Relaxed structures from a DFT study of an O vacancy holding one H in amorphous In-Ga oxide (In:Ga = 1:1)

They can include metastable forms and reference structures, such as a clean host or a free molecule. Learned potentials proposed many of the starting structures, and made any amorphous part.

A periodic cell (Ga36HIn36O107, charge +1), relaxed in r2SCAN:
180
Lattice="13.2056 0 0 0 13.2056 0 0 0 13.2056" pbc="T T T"
Ga 1.851 6.403 0.152
In 10.547 4.668 0.473
In 1.013 3.25 0.61
O 6.367 8.43 0.591
Ga 12.57 8.729 0.552
O 4.392 3.243 0.823
O 7.144 3.377 0.799
O 9.155 6.394 0.841
Ga 5.779 4.562 0.872
O 3.006 7.565 0.977
In 6.587 12.776 1.05
O 9.656 2.591 1.148
Ga 2.467 9.318 1.065
O 11.842 11.064 1.431
O 1.573 5.12 1.461
O 1.725 11.868 1.475
O 4.559 0.117 1.555
In 11.301 1.455 1.643
O 0.7 9.356 1.685
Ga 7.481 9.474 1.67
O 2.149 1.838 1.844
O 9.308 9.239 1.769
O 7.753 11.283 1.845
Ga 3.986 1.853 2.009
O 11.762 7.99 2.031
O 5.459 5.822 2.137
Ga 9.977 7.521 2.062
In 4.879 7.884 2.086
O 3.834 9.877 2.146
O 12.92 2.627 2.408
In 9.814 11.228 2.376
Ga 0.205 11.466 2.446
O 10.816 5.17 2.458
In 8.116 2.607 2.578
O 10.167 0.074 2.72
O 7.016 0.872 2.728
In 3.651 11.824 2.706
O 12.919 0.005 2.978
O 6.534 8.878 3.122
Ga 0.923 1.384 3.152
In 2.248 5.772 3.447
Ga 12.95 8.619 3.375
O 7.293 4.321 3.5
In 12.065 4.061 3.681
O 9.266 7.242 3.739
O 3.694 7.303 3.727
O 4.514 1.897 3.796
Ga 5.683 5.184 3.885
O 9.651 3.111 4.031
In 9.143 5.178 4.015
O 0.797 7.274 3.983
O 0.182 10.419 4.018
O 3.896 4.545 4.075
Ga 5.927 0.723 4.202
O 2.267 12.235 4.225
O 5.038 12.277 4.394
O 10.383 11.097 4.533
In 11.28 13.193 4.496
O 0.727 4.674 4.605
Ga 7.109 8.363 4.744
O 1.642 1.726 4.789
O 6.338 6.672 4.884
O 11.685 8.593 4.857
O 12.009 2.267 5.04
O 11.291 5.357 5.156
Ga 4.105 3.128 5.294
O 7.593 11.777 5.322
Ga 9.993 7.657 5.446
Ga 2.689 0.358 5.494
Ga 1.532 10.942 5.465
Ga 10.224 2.377 5.605
In 12.923 6.607 5.643
In 4.103 8.056 5.551
Ga 11.953 10.397 5.628
O 6.793 1.322 5.721
O 8.616 8.946 5.653
O 5.786 9.332 5.736
Ga 5.849 11.182 5.674
O 9.686 0.63 5.756
O 12.537 12.305 5.827
O 5.75 3.909 5.853
O 2.784 9.623 5.945
Ga 9.079 10.729 5.916
O 8.883 5.92 6.004
In 0.677 3.179 6.079
H 2.465 6.368 6.069
O 3.867 1.456 6.358
Ga 8.044 0.14 6.479
In 6.86 5.778 6.738
O 0.281 10.203 6.744
O 2.923 3.767 6.753
O 2.143 12.326 6.798
O 11.039 7.271 6.958
Ga 6.635 2.741 7.106
O 4.764 6.668 7.08
O 10.655 10.326 7.104
O 9.992 3.112 7.217
In 10.551 5.118 7.192
Ga 3.216 5.579 7.258
O 0.583 7.407 7.324
O 5.482 11.694 7.429
O 12.825 4.622 7.522
O 0.424 1.819 7.59
O 8.598 11.765 7.566
In 1.714 9.057 7.739
In 13.024 13.07 7.68
O 7.346 4.249 8.048
O 7.785 1.3 8.056
Ga 3.46 2.273 8.078
O 7.339 7.318 8.11
In 3.581 11.998 8.309
O 11.001 0.072 8.44
O 5.255 2.689 8.415
In 11.408 8.674 8.442
Ga 10.238 11.618 8.625
O 3.535 8.806 8.677
In 5.438 7.986 8.754
In 9.717 1.787 8.87
In 0.52 6.082 8.899
In 7.006 11.284 8.939
O 2.595 5.679 8.968
O 9.979 5.779 9.039
O 3.587 0.67 9.185
In 13.068 3.139 9.166
Ga 8.644 7.059 9.349
O 0.893 12.431 9.341
O 2.218 2.867 9.357
O 9.65 8.565 9.563
O 11.547 10.566 9.641
In 6.041 1.41 9.839
O 10.982 3.288 9.8
O 12.487 7.478 9.789
O 1.135 9.591 9.752
O 6.359 9.561 9.796
O 5.362 6.297 9.928
In 6.455 4.582 9.973
O 8.939 11.453 10.114
Ga 0.069 11.017 10.178
O 3.824 11.198 10.181
O 6.405 12.685 10.304
O 0.531 4.705 10.449
In 1.805 1.004 10.459
O 13.043 1.566 10.527
Ga 2.446 4.411 10.518
O 7.307 2.846 10.642
Ga 10.056 4.858 10.619
In 2.997 9.363 10.681
O 8.169 5.928 10.81
O 9.653 1.077 10.921
O 4.385 4.084 10.955
In 9.836 9.737 11.28
Ga 4.505 6.35 11.55
Ga 12.169 7.196 11.537
Ga 8.91 12.708 11.529
O 4.483 8.246 11.599
In 4.583 12.534 11.576
In 11.423 2.134 11.663
O 5.035 1.355 11.768
O 2.728 5.895 11.83
O 11.041 5.845 11.874
In 6.13 9.552 11.911
O 9.676 3.7 12.014
O 8.126 8.855 12.01
O 13.195 11.431 12.025
O 2.562 13.093 12.043
O 2.187 2.895 12.086
Ga 4.04 2.796 12.232
O 11.492 8.827 12.276
In 8.163 2.39 12.488
O 10.009 11.505 12.498
O 5.922 5.729 12.631
O 2.414 10.099 12.603
In 7.725 6.908 12.674
O 7.866 0.342 12.809
O 0.319 7.328 12.841
Ga 1.658 11.766 12.839
O 5.672 11.345 12.878
Ga 11.701 11.96 12.995
O 11.829 0.553 13.093
O 12.23 3.355 13.185

A periodic cell (Ga36HIn36O107, charge +1), relaxed in HSE06:
180
Lattice="13.2056 0 0 0 13.2056 0 0 0 13.2056" pbc="T T T"
Ga 1.873 6.399 0.156
In 10.565 4.679 0.47
Ga 12.583 8.667 0.533
In 1.013 3.271 0.618
O 6.366 8.455 0.593
O 4.42 3.223 0.817
O 7.158 3.408 0.794
O 9.182 6.421 0.826
Ga 5.777 4.57 0.862
O 3.013 7.584 0.964
In 6.582 12.786 1.025
Ga 2.461 9.33 1.053
O 9.641 2.578 1.156
O 1.596 5.128 1.474
O 11.829 11.106 1.461
O 1.712 11.858 1.471
O 4.558 0.113 1.567
In 11.282 1.459 1.661
O 0.69 9.336 1.657
Ga 7.475 9.492 1.678
O 9.298 9.259 1.805
O 7.755 11.3 1.821
O 2.144 1.865 1.862
Ga 3.985 1.851 2.013
O 11.758 7.985 2.024
O 5.442 5.832 2.122
Ga 9.969 7.543 2.067
In 4.874 7.896 2.079
O 3.825 9.887 2.133
O 12.897 2.632 2.406
In 9.807 11.24 2.402
O 10.804 5.125 2.461
Ga 0.197 11.489 2.457
In 8.099 2.629 2.577
O 10.184 0.072 2.745
O 7.008 0.893 2.705
In 3.657 11.823 2.709
O 12.928 0.015 3.012
O 6.543 8.856 3.117
Ga 0.908 1.411 3.156
Ga 12.96 8.624 3.354
O 7.287 4.346 3.482
In 2.262 5.766 3.47
In 12.078 4.079 3.692
O 9.288 7.221 3.741
O 3.712 7.296 3.728
O 4.52 1.895 3.795
Ga 5.682 5.21 3.866
In 9.137 5.172 4.021
O 0.796 7.267 3.958
O 0.195 10.415 4.005
O 9.599 3.115 4.057
O 3.918 4.546 4.092
Ga 5.933 0.717 4.189
O 2.294 12.215 4.237
O 5.082 12.253 4.353
O 10.39 11.088 4.542
In 11.282 13.187 4.514
O 0.737 4.663 4.603
Ga 7.106 8.352 4.747
O 1.603 1.714 4.805
O 6.362 6.654 4.898
O 11.698 8.583 4.85
O 11.995 2.3 5.035
O 11.317 5.385 5.164
Ga 4.131 3.121 5.305
O 7.621 11.758 5.327
Ga 9.999 7.636 5.449
Ga 2.65 0.355 5.505
Ga 1.556 10.915 5.467
Ga 10.216 2.387 5.607
In 12.924 6.654 5.625
In 4.103 8.043 5.555
O 8.623 8.929 5.644
Ga 11.959 10.385 5.632
Ga 5.873 11.171 5.646
O 6.784 1.282 5.729
O 5.781 9.325 5.707
O 9.699 0.636 5.761
O 5.774 3.877 5.875
Ga 9.09 10.709 5.923
O 12.517 12.296 5.851
O 8.9 5.91 6.012
H 2.515 6.342 6.022
O 2.792 9.596 5.964
In 0.665 3.186 6.087
O 3.841 1.447 6.347
Ga 8.059 0.134 6.478
In 6.87 5.763 6.75
O 0.293 10.166 6.711
O 2.938 3.759 6.757
O 2.154 12.296 6.796
O 11.057 7.283 6.965
Ga 6.633 2.718 7.131
O 4.773 6.672 7.082
O 10.654 10.318 7.112
O 10.01 3.126 7.22
In 10.581 5.122 7.196
Ga 3.232 5.57 7.252
O 0.673 7.354 7.283
O 5.501 11.661 7.401
O 12.824 4.609 7.541
O 0.392 1.831 7.595
O 8.592 11.752 7.575
In 1.709 9.047 7.747
In 12.979 13.095 7.681
O 7.822 1.319 8.046
Ga 3.449 2.261 8.079
O 7.293 4.252 8.086
O 7.328 7.306 8.122
In 3.63 12.009 8.265
O 10.975 0.069 8.445
O 5.251 2.611 8.417
In 11.357 8.67 8.464
Ga 10.218 11.617 8.639
O 3.515 8.762 8.698
In 5.43 7.981 8.762
In 9.74 1.797 8.867
In 0.54 6.076 8.875
In 7.002 11.28 8.935
O 2.605 5.662 8.956
O 9.957 5.761 9.034
O 3.498 0.649 9.144
In 13.084 3.153 9.186
O 0.795 12.442 9.34
O 2.217 2.861 9.371
Ga 8.63 7.04 9.357
O 9.631 8.546 9.595
O 1.126 9.605 9.745
O 11.514 10.553 9.65
O 10.991 3.288 9.81
O 12.495 7.471 9.752
O 6.341 9.57 9.793
In 6.067 1.441 9.885
In 6.455 4.604 10.014
O 5.371 6.317 9.957
O 3.779 11.209 10.137
O 8.92 11.468 10.13
Ga 0.038 11.008 10.181
O 6.312 12.691 10.221
In 1.776 0.964 10.415
O 0.547 4.729 10.436
O 13.052 1.597 10.549
Ga 2.46 4.412 10.521
Ga 10.073 4.852 10.619
O 7.298 2.871 10.692
In 2.989 9.382 10.669
O 8.17 5.935 10.829
O 9.675 1.091 10.92
O 4.398 4.07 10.948
In 9.833 9.733 11.296
Ga 12.186 7.183 11.502
In 4.552 12.528 11.531
Ga 8.955 12.724 11.541
Ga 4.511 6.399 11.568
O 4.477 8.285 11.603
O 4.993 1.34 11.747
In 11.434 2.144 11.677
O 2.756 5.898 11.838
O 11.057 5.842 11.86
In 6.133 9.565 11.91
O 9.693 3.707 12.027
O 8.121 8.867 12.021
O 13.182 11.442 12.027
O 2.537 13.085 12.014
O 2.188 2.944 12.113
Ga 4.03 2.797 12.228
O 11.509 8.808 12.258
In 8.188 2.403 12.514
O 10.032 11.503 12.485
O 5.927 5.759 12.64
O 2.402 10.107 12.591
In 7.733 6.923 12.682
O 7.851 0.352 12.773
O 0.327 7.29 12.822
O 5.671 11.374 12.831
Ga 1.646 11.769 12.836
Ga 11.707 11.969 13.017
O 11.795 0.565 13.112
O 12.24 3.373 13.185

A periodic cell (Ga36HIn36O107, charge +1), relaxed in r2SCAN:
180
Lattice="13.2056 0 0 0 13.2056 0 0 0 13.2056" pbc="T T T"
Ga 1.851 6.369 0.112
In 10.572 4.667 0.425
Ga 12.556 8.577 0.378
O 6.403 8.413 0.562
In 0.954 3.18 0.769
O 7.222 3.561 0.767
Ga 5.709 4.534 0.848
O 9.183 6.388 0.775
O 3.018 7.62 0.75
Ga 2.455 9.38 0.899
O 4.469 3.058 1
In 6.621 12.783 1.104
O 9.675 2.595 1.166
O 11.706 11.05 1.307
O 1.574 11.762 1.435
O 1.614 5.107 1.456
O 0.678 9.26 1.464
O 4.466 13.06 1.512
In 11.249 1.336 1.67
Ga 7.393 9.496 1.732
O 9.222 9.218 1.774
O 2.123 1.731 1.855
O 11.733 7.96 1.898
O 3.904 9.907 1.86
Ga 9.947 7.516 2.026
In 4.819 7.915 1.977
O 7.696 11.287 2.004
Ga 3.937 1.595 2.104
O 5.311 5.802 2.088
Ga 0.019 11.476 2.328
O 12.905 2.501 2.407
O 10.817 5.151 2.419
In 9.773 11.211 2.372
In 8.062 2.669 2.544
O 6.801 1.039 2.688
O 10.066 0.046 2.778
O 12.77 13.191 2.921
In 3.597 11.621 2.979
Ga 0.999 1.149 3.217
Ga 12.977 8.639 3.171
O 6.399 8.91 3.17
In 2.269 5.746 3.411
O 7.226 4.362 3.497
In 12.011 3.953 3.568
O 9.334 7.19 3.721
O 3.712 7.294 3.653
O 0.836 7.309 3.81
O 0.029 10.409 3.832
O 4.235 1.575 3.942
Ga 5.675 5.332 3.857
O 9.555 3.104 4.021
O 2.107 12.817 3.991
In 9.091 5.168 4.059
Ga 5.886 0.768 4.267
O 3.945 4.656 4.332
O 10.477 11.066 4.505
O 5.096 12.278 4.454
In 11.304 13.128 4.522
O 0.665 4.735 4.569
O 2.924 10.393 4.6
O 11.7 8.499 4.728
O 1.502 1.952 4.8
Ga 6.941 8.404 4.814
O 6.502 6.636 4.901
O 11.919 2.194 4.994
O 11.234 5.119 5.151
Ga 2.901 0.829 5.317
In 12.719 6.587 5.275
In 3.465 8.487 5.303
O 7.671 11.775 5.275
Ga 1.556 11.39 5.371
Ga 9.906 7.648 5.458
Ga 12.126 10.269 5.512
Ga 10.155 2.376 5.576
O 8.567 8.961 5.614
O 9.74 0.606 5.734
Ga 5.933 11.263 5.726
O 12.81 12.256 5.736
O 6.793 1.327 5.754
Ga 9.166 10.719 5.848
Ga 4.15 3.78 5.923
O 5.74 9.405 5.925
In 0.365 3.177 6.026
O 5.968 3.975 6.086
O 8.932 5.964 6.06
Ga 8.089 0.132 6.419
O 3.652 2.067 6.503
H 1.73 6.715 6.463
O 0.607 10.094 6.505
O 2.448 12.603 6.626
In 6.915 5.804 6.849
O 0.869 6.997 6.818
O 11.158 7.226 6.857
O 10.814 10.246 6.975
O 4.928 6.917 7.112
O 10.053 3.092 7.213
In 10.579 5.104 7.234
Ga 6.801 2.716 7.302
O 3.338 4.423 7.522
O 8.789 11.758 7.462
O 5.703 11.891 7.476
O 0.452 1.87 7.603
O 12.821 4.569 7.598
In 13.188 13.107 7.604
In 1.933 8.892 7.664
O 7.957 1.273 7.984
O 7.387 7.419 8.129
In 5.647 8.658 8.053
O 7.468 4.276 8.224
O 11.181 0.038 8.339
Ga 3.595 2.434 8.334
Ga 3.902 6.008 8.3
O 3.755 9.762 8.335
In 3.724 11.967 8.338
In 11.353 8.63 8.378
Ga 10.406 11.591 8.531
O 5.434 2.599 8.615
In 9.847 1.701 8.836
In 0.709 6.043 8.765
O 2.522 7.075 8.899
In 7.241 11.471 8.931
O 9.942 5.781 9.055
O 3.713 0.683 9.239
In 13.131 3.122 9.217
O 1.052 12.341 9.238
Ga 8.584 7.046 9.433
O 2.218 2.805 9.508
O 11.69 10.492 9.462
O 12.575 7.395 9.553
O 9.7 8.491 9.569
O 1.265 9.531 9.649
O 6.452 9.727 9.637
O 11.054 3.255 9.794
O 5.03 5.961 9.782
O 9.17 11.391 9.985
In 6.438 4.437 10.085
Ga 0.156 10.927 10.059
In 5.816 1.234 10.167
In 1.83 0.845 10.394
O 0.733 4.754 10.368
O 4.062 11.419 10.413
O 13.095 1.516 10.536
In 3.154 9.548 10.511
O 7.025 12.807 10.463
Ga 10.108 4.782 10.565
O 8.024 5.897 10.814
O 9.725 1.022 10.872
O 7.14 2.696 10.855
Ga 2.433 4.117 10.924
O 4.355 3.686 11.052
In 9.814 9.719 11.238
Ga 12.212 7.13 11.317
O 4.556 8.3 11.382
Ga 8.718 12.745 11.411
Ga 4.476 6.456 11.493
In 11.449 2.071 11.674
O 11.084 5.814 11.767
O 8.102 8.728 11.823
In 6.212 9.584 11.764
O 2.809 5.763 11.859
O 13.037 11.375 11.883
O 9.689 3.68 11.978
O 4.951 1.036 12.082
O 11.534 8.762 12.078
O 2.307 13.143 12.176
O 2.176 2.836 12.306
In 4.228 12.299 12.294
Ga 4.037 2.56 12.464
O 2.469 10.271 12.469
O 9.818 11.476 12.452
In 8.217 2.377 12.569
O 5.818 5.722 12.572
In 7.672 6.869 12.695
O 0.32 7.204 12.679
Ga 1.374 11.753 12.834
O 5.882 11.268 12.913
Ga 11.522 11.93 12.868
O 8.005 0.365 12.984
O 11.815 0.496 13.09
O 12.256 3.378 13.129

A periodic cell (Ga36HIn36O107, charge +1), relaxed in HSE06:
180
Lattice="13.2056 0 0 0 13.2056 0 0 0 13.2056" pbc="T T T"
Ga 1.855 6.373 0.117
In 10.571 4.654 0.415
Ga 12.558 8.563 0.392
O 6.388 8.421 0.581
O 9.198 6.408 0.75
O 3.021 7.629 0.741
In 0.943 3.187 0.776
O 7.217 3.565 0.776
Ga 5.708 4.542 0.867
Ga 2.45 9.383 0.896
O 4.485 3.047 1.005
In 6.624 12.788 1.087
O 9.66 2.58 1.165
O 11.691 11.057 1.31
O 1.545 11.759 1.416
O 1.606 5.113 1.462
O 0.677 9.248 1.469
O 4.477 13.066 1.521
In 11.24 1.339 1.666
Ga 7.384 9.497 1.746
O 9.21 9.218 1.825
O 2.12 1.75 1.867
O 11.728 7.957 1.907
O 3.891 9.912 1.862
Ga 9.941 7.517 2.027
In 4.809 7.918 1.984
O 7.704 11.29 1.966
Ga 3.932 1.591 2.109
O 5.303 5.804 2.111
Ga 0.006 11.478 2.328
O 12.89 2.499 2.398
O 10.812 5.108 2.402
In 9.768 11.207 2.388
In 8.052 2.677 2.544
O 6.819 1.033 2.682
O 10.09 0.032 2.773
O 12.774 13.191 2.933
In 3.608 11.625 2.98
Ga 0.999 1.148 3.218
Ga 12.971 8.635 3.179
O 6.392 8.905 3.179
In 2.26 5.733 3.416
O 7.228 4.372 3.487
In 12.019 3.96 3.565
O 3.669 7.3 3.626
O 9.367 7.153 3.722
O 0.828 7.304 3.822
O 13.203 10.403 3.821
O 4.244 1.554 3.942
Ga 5.679 5.332 3.87
O 9.52 3.1 4.041
O 2.117 12.824 3.984
In 9.087 5.154 4.067
Ga 5.897 0.749 4.255
O 3.946 4.675 4.359
O 5.128 12.25 4.432
O 10.481 11.066 4.51
In 11.306 13.117 4.516
O 0.66 4.728 4.563
O 2.896 10.399 4.563
O 1.489 1.946 4.803
Ga 6.923 8.406 4.828
O 11.707 8.486 4.751
O 6.5 6.636 4.913
O 11.918 2.22 4.979
O 11.243 5.124 5.151
Ga 2.905 0.842 5.311
In 12.712 6.585 5.276
In 3.332 8.481 5.251
O 7.697 11.776 5.273
Ga 1.575 11.411 5.381
Ga 9.9 7.634 5.458
Ga 12.139 10.265 5.517
Ga 10.165 2.381 5.577
O 8.577 8.955 5.586
O 9.764 0.611 5.728
O 6.79 1.3 5.75
Ga 5.962 11.265 5.724
O 12.809 12.268 5.743
Ga 9.174 10.707 5.848
Ga 4.162 3.798 5.948
In 0.353 3.175 6.019
O 5.783 9.423 5.954
O 5.983 3.967 6.086
O 8.931 5.94 6.058
Ga 8.109 0.137 6.406
O 3.632 2.09 6.497
H 1.69 6.767 6.481
O 0.624 10.112 6.494
O 2.509 12.596 6.604
O 0.821 7.01 6.828
In 6.916 5.809 6.86
O 11.125 7.22 6.875
O 10.817 10.235 6.977
O 10.092 3.095 7.217
In 10.577 5.109 7.233
O 4.968 6.901 7.16
Ga 6.8 2.716 7.309
O 3.368 4.421 7.549
O 8.788 11.752 7.46
O 5.73 11.891 7.472
O 0.433 1.865 7.589
O 12.834 4.562 7.602
In 13.142 13.117 7.606
In 1.954 8.9 7.655
O 7.999 1.306 7.949
In 5.664 8.661 8.039
O 7.425 7.439 8.105
O 7.42 4.289 8.242
O 11.162 0.026 8.344
Ga 3.602 2.41 8.333
Ga 3.905 6.012 8.317
O 3.768 9.765 8.337
In 3.767 11.958 8.315
In 11.326 8.618 8.39
Ga 10.397 11.575 8.531
O 5.438 2.539 8.605
In 9.868 1.7 8.825
In 0.699 6.052 8.761
O 2.506 7.074 8.864
In 7.247 11.466 8.93
O 9.902 5.718 9.074
O 3.697 0.655 9.217
In 13.182 3.111 9.212
O 1.002 12.337 9.213
Ga 8.575 7.024 9.437
O 11.685 10.475 9.45
O 2.237 2.775 9.52
O 12.563 7.39 9.557
O 9.719 8.442 9.626
O 1.28 9.54 9.636
O 6.449 9.733 9.633
O 11.111 3.221 9.8
O 5.001 5.952 9.814
Ga 0.146 10.915 10.045
O 9.166 11.374 9.979
In 6.448 4.477 10.113
In 5.831 1.257 10.189
O 0.769 4.746 10.332
In 1.838 0.8 10.355
O 4.05 11.421 10.4
O 7.053 12.841 10.417
O 13.128 1.511 10.531
In 3.157 9.56 10.504
Ga 10.231 4.737 10.557
O 7.912 5.987 10.824
O 9.746 1.03 10.855
O 7.117 2.731 10.886
Ga 2.448 4.11 10.929
O 4.352 3.684 11.062
Ga 12.214 7.153 11.324
In 9.8 9.719 11.252
O 4.552 8.316 11.377
Ga 8.727 12.763 11.394
Ga 4.471 6.47 11.517
In 11.485 2.032 11.666
O 11.137 5.794 11.765
In 6.201 9.594 11.761
O 2.806 5.768 11.865
O 8.094 8.788 11.892
O 13.031 11.378 11.868
O 9.683 3.701 11.965
O 4.92 1.038 12.061
O 11.528 8.763 12.097
O 2.3 13.126 12.148
O 2.179 2.869 12.337
In 4.22 12.307 12.264
O 9.828 11.494 12.421
Ga 4.03 2.569 12.475
O 2.458 10.263 12.462
In 8.22 2.401 12.576
O 5.799 5.748 12.615
In 7.658 6.903 12.71
O 0.322 7.207 12.684
Ga 1.368 11.744 12.82
O 7.977 0.387 12.948
O 5.865 11.288 12.884
Ga 11.524 11.922 12.869
O 11.804 0.487 13.099
O 12.248 3.354 13.121
